Relaxed structures: P63/mmc AgAlO2(10-10) on F-43m ZnSe(110)

2 cells of AgAlO2(10-10) on 3 of ZnSe(110), with [1-210] along [001]; the film is strained by −1.6% and −2.0% in the plane and +1.0% along its normal. The learned potential PET-MAD placed the film on the substrate, for up to three pairs of terminations. DFT then relaxed up to 6 Å on each side of the interface, with the rest of the substrate held and the rest of the film rigid, and the same atoms of each slab alone.

The interface (32 Ag, 32 Al, 64 O, 30 Se and 30 Zn atoms), relaxed in r2SCAN+rVV10:
188
Lattice="0 5.6447 0 -11.9743 0 0 0 0 53.76" pbc="T T F"
Se -7.986 4.357 7.103
Se -3.995 4.357 7.103
Se -0.003 4.357 7.103
Zn -9.983 3.236 7.735
Zn -5.992 3.236 7.735
Zn -2 3.236 7.735
Zn -7.982 5.633 9.172
Zn -3.991 5.633 9.172
Zn 0.001 5.633 9.172
Se -9.979 1.408 9.273
Se -5.988 1.408 9.273
Se -1.996 1.408 9.273
Se -7.982 4.252 11.228
Se -3.991 4.252 11.228
Se 0 4.252 11.228
Zn -9.977 2.833 11.271
Zn -5.986 2.833 11.271
Zn -1.994 2.833 11.271
Zn -7.983 0 13.241
Zn -3.991 0 13.241
Zn 0 0 13.241
Se -9.979 1.411 13.241
Se -5.987 1.411 13.241
Se -1.996 1.411 13.241
Zn -9.979 2.822 15.237
Zn -5.987 2.822 15.237
Zn -1.996 2.822 15.237
Se -7.983 4.234 15.237
Se -3.991 4.234 15.237
Se 0 4.234 15.237
Zn -7.983 0 17.232
Zn -3.991 0 17.232
Zn 0 0 17.232
Se -9.979 1.411 17.232
Se -5.987 1.411 17.232
Se -1.996 1.411 17.232
Zn -9.979 2.822 19.228
Zn -5.987 2.822 19.228
Zn -1.996 2.822 19.228
Se -7.983 4.234 19.228
Se -3.991 4.234 19.228
Se 0 4.234 19.228
Zn -7.981 0.017 21.178
Se -9.979 1.411 21.232
Se -5.983 1.412 21.232
Se -1.994 1.412 21.181
Zn -11.967 5.636 21.243
Zn -3.995 5.635 21.243
Zn -1.992 2.933 23.105
Se -7.98 4.168 23.118
Zn -10.004 2.789 23.255
Zn -5.956 2.789 23.256
Se -4.035 4.25 23.276
Se -11.925 4.25 23.276
Zn -7.978 0.294 24.651
Se -1.991 1.311 24.854
Zn -11.822 0.202 25.137
Zn -4.134 0.202 25.137
Se -9.833 1.545 25.345
Se -6.124 1.544 25.346
Ag -1.989 2.81 27.098
O -11.788 5.582 27.183
O -4.163 5.586 27.183
O -11.868 2.814 27.32
O -4.085 2.817 27.319
Ag -1.988 5.573 27.274
Al -11.068 1.401 28.095
Al -4.882 1.404 28.096
Al -11.11 4.188 28.158
Al -4.84 4.191 28.159
Ag -7.975 2.796 28.778
Ag -7.975 5.618 28.766
O -10.021 2.799 28.886
O -5.929 2.802 28.887
O -10.038 5.614 28.856
O -5.911 5.617 28.858
Ag -1.987 1.388 29.73
Ag -1.987 4.182 29.731
O -11.898 1.374 29.778
O -4.05 1.377 29.778
O -11.903 4.214 29.816
O -4.045 4.218 29.816
Al -10.946 2.791 30.603
Al -5.001 2.795 30.604
Al -10.947 5.621 30.605
Al -5 5.624 30.605
O -10.023 1.383 31.424
Ag -7.973 1.382 31.371
O -5.923 1.387 31.425
O -10.021 4.207 31.427
Ag -7.973 4.205 31.373
O -5.925 4.21 31.428
O -11.896 2.792 32.267
O -4.05 2.797 32.266
Ag -1.986 2.791 32.262
O -11.896 5.619 32.27
O -4.05 5.623 32.27
Ag -1.986 5.614 32.254
Al -10.966 1.384 33.103
Al -4.979 1.387 33.104
Al -10.966 4.206 33.103
Al -4.979 4.21 33.104
O -10.031 2.797 33.939
Ag -7.971 2.785 33.937
O -5.913 2.798 33.94
O -10.031 5.619 33.939
Ag -7.971 5.608 33.937
O -5.913 5.62 33.94
O -11.9 1.383 34.777
O -4.044 1.39 34.778
Ag -1.984 1.376 34.782
O -11.9 4.205 34.777
O -4.044 4.213 34.778
Ag -1.984 4.198 34.782
Al -10.966 2.795 35.613
Al -4.979 2.799 35.614
Al -10.966 5.617 35.613
Al -4.979 5.621 35.614
O -10.031 1.386 36.449
Ag -7.971 1.374 36.447
O -5.913 1.386 36.45
O -10.031 4.208 36.449
Ag -7.971 4.197 36.447
O -5.913 4.209 36.45
O -11.9 2.794 37.287
O -4.044 2.801 37.289
Ag -1.984 2.787 37.292
O -11.9 5.616 37.287
O -4.044 5.624 37.289
Ag -1.984 5.61 37.292
Al -10.966 1.384 38.123
Al -4.979 1.387 38.124
Al -10.966 4.206 38.123
Al -4.979 4.21 38.124
O -10.031 2.797 38.96
Ag -7.971 2.785 38.958
O -5.913 2.798 38.96
O -10.031 5.619 38.96
Ag -7.971 5.608 38.958
O -5.913 5.62 38.96
O -11.9 1.383 39.798
O -4.044 1.39 39.799
Ag -1.984 1.376 39.803
O -11.9 4.205 39.798
O -4.044 4.213 39.799
Ag -1.984 4.198 39.803
Al -10.966 2.795 40.634
Al -4.979 2.799 40.635
Al -10.966 5.617 40.634
Al -4.979 5.621 40.635
O -10.039 1.383 41.462
Ag -7.972 1.377 41.486
O -5.906 1.386 41.462
O -10.039 4.206 41.462
Ag -7.972 4.2 41.486
O -5.906 4.209 41.462
O -11.913 2.795 42.306
O -4.032 2.798 42.308
Ag -1.985 2.789 42.343
O -11.913 5.617 42.306
O -4.032 5.62 42.308
Ag -1.985 5.612 42.343
Al -10.988 1.383 43.132
Al -4.958 1.387 43.132
Al -10.988 4.206 43.132
Al -4.958 4.209 43.132
O -10.027 2.794 43.913
O -5.919 2.798 43.912
O -10.027 5.617 43.913
O -5.919 5.62 43.912
Ag -7.973 2.787 44.025
Ag -7.973 5.609 44.025
O -11.886 1.384 44.884
O -4.061 1.386 44.885
Ag -1.986 1.378 44.9
O -11.886 4.206 44.884
O -4.061 4.208 44.885
Ag -1.986 4.2 44.9
Al -10.776 2.795 45.607
Al -5.171 2.799 45.607
Al -10.776 5.617 45.607
Al -5.171 5.621 45.607
O -10.062 1.383 46.475
O -5.886 1.386 46.475
O -10.062 4.205 46.475
O -5.886 4.209 46.475
Ag -7.973 1.382 46.67
Ag -7.973 4.205 46.67

The strained slab of P63/mmc AgAlO2(10-10) alone (32 Ag, 32 Al and 64 O atoms), relaxed in r2SCAN+rVV10:
128
Lattice="0 5.6447 0 -11.9743 0 0 0 0 33.6" pbc="T T F"
Ag -1.986 2.799 7.009
Ag -1.987 5.622 7.009
O -11.876 2.799 7.191
O -4.072 2.802 7.191
O -11.876 5.621 7.191
O -4.072 5.624 7.191
Al -11.159 1.387 8.059
Al -4.788 1.391 8.059
Al -11.159 4.21 8.059
Al -4.788 4.213 8.06
O -10.042 2.798 8.775
Ag -7.974 2.798 8.752
O -5.905 2.801 8.776
O -10.042 5.621 8.775
Ag -7.973 5.621 8.752
O -5.905 5.624 8.776
Ag -1.986 1.386 9.64
Ag -1.986 4.209 9.64
O -11.907 1.387 9.743
O -4.04 1.391 9.744
O -11.907 4.21 9.743
O -4.04 4.213 9.744
Al -10.944 2.798 10.532
Al -5.002 2.802 10.533
Al -10.944 5.621 10.532
Al -5.002 5.625 10.533
Ag -7.973 1.385 11.322
Ag -7.973 4.208 11.322
O -10.02 1.387 11.351
O -5.927 1.391 11.352
O -10.02 4.21 11.351
O -5.927 4.213 11.352
O -11.894 2.799 12.198
O -4.053 2.803 12.198
Ag -1.986 2.797 12.183
O -11.894 5.621 12.198
O -4.052 5.625 12.199
Ag -1.986 5.619 12.183
Al -10.967 1.388 13.034
Al -4.979 1.392 13.035
Al -10.967 4.21 13.034
Al -4.979 4.214 13.035
O -10.032 2.801 13.87
Ag -7.972 2.79 13.868
O -5.913 2.802 13.871
O -10.032 5.624 13.87
Ag -7.972 5.612 13.868
O -5.913 5.625 13.871
O -11.9 1.387 14.708
O -4.045 1.395 14.709
Ag -1.984 1.381 14.713
O -11.9 4.21 14.708
O -4.045 4.217 14.709
Ag -1.984 4.203 14.713
Al -10.967 2.799 15.544
Al -4.979 2.803 15.545
Al -10.967 5.622 15.544
Al -4.979 5.626 15.545
O -10.032 1.39 16.381
Ag -7.972 1.379 16.379
O -5.913 1.391 16.381
O -10.032 4.213 16.381
Ag -7.972 4.201 16.379
O -5.913 4.213 16.381
O -11.9 2.798 17.218
O -4.045 2.806 17.22
Ag -1.984 2.792 17.223
O -11.9 5.621 17.218
O -4.045 5.628 17.22
Ag -1.984 5.614 17.223
Al -10.967 1.388 18.055
Al -4.979 1.392 18.055
Al -10.967 4.21 18.055
Al -4.979 4.214 18.055
O -10.032 2.801 18.891
Ag -7.972 2.79 18.889
O -5.913 2.802 18.892
O -10.032 5.624 18.891
Ag -7.972 5.612 18.889
O -5.913 5.625 18.892
O -11.9 1.387 19.729
O -4.045 1.395 19.73
Ag -1.984 1.381 19.734
O -11.9 4.21 19.729
O -4.045 4.217 19.73
Ag -1.984 4.203 19.734
Al -10.967 2.799 20.565
Al -4.979 2.803 20.566
Al -10.967 5.622 20.565
Al -4.979 5.626 20.566
O -10.04 1.388 21.393
Ag -7.973 1.382 21.417
O -5.907 1.391 21.393
O -10.04 4.21 21.393
Ag -7.973 4.204 21.417
O -5.907 4.213 21.393
O -11.914 2.799 22.238
O -4.032 2.803 22.239
O -11.914 5.621 22.238
O -4.032 5.625 22.239
Ag -1.985 2.794 22.274
Ag -1.985 5.616 22.274
Al -10.988 1.388 23.063
Al -4.959 1.391 23.063
Al -10.988 4.21 23.063
Al -4.959 4.214 23.063
O -10.027 2.799 23.844
O -5.92 2.802 23.843
O -10.027 5.621 23.844
O -5.92 5.625 23.843
Ag -7.973 2.791 23.956
Ag -7.973 5.613 23.956
O -11.886 1.388 24.815
O -4.062 1.39 24.816
Ag -1.986 1.383 24.831
O -11.886 4.21 24.815
O -4.062 4.213 24.816
Ag -1.986 4.205 24.831
Al -10.776 2.799 25.538
Al -5.171 2.803 25.538
Al -10.776 5.622 25.538
Al -5.171 5.625 25.538
O -10.063 1.387 26.406
O -5.886 1.391 26.406
O -10.063 4.21 26.406
O -5.886 4.213 26.406
Ag -7.974 1.387 26.601
Ag -7.974 4.209 26.601
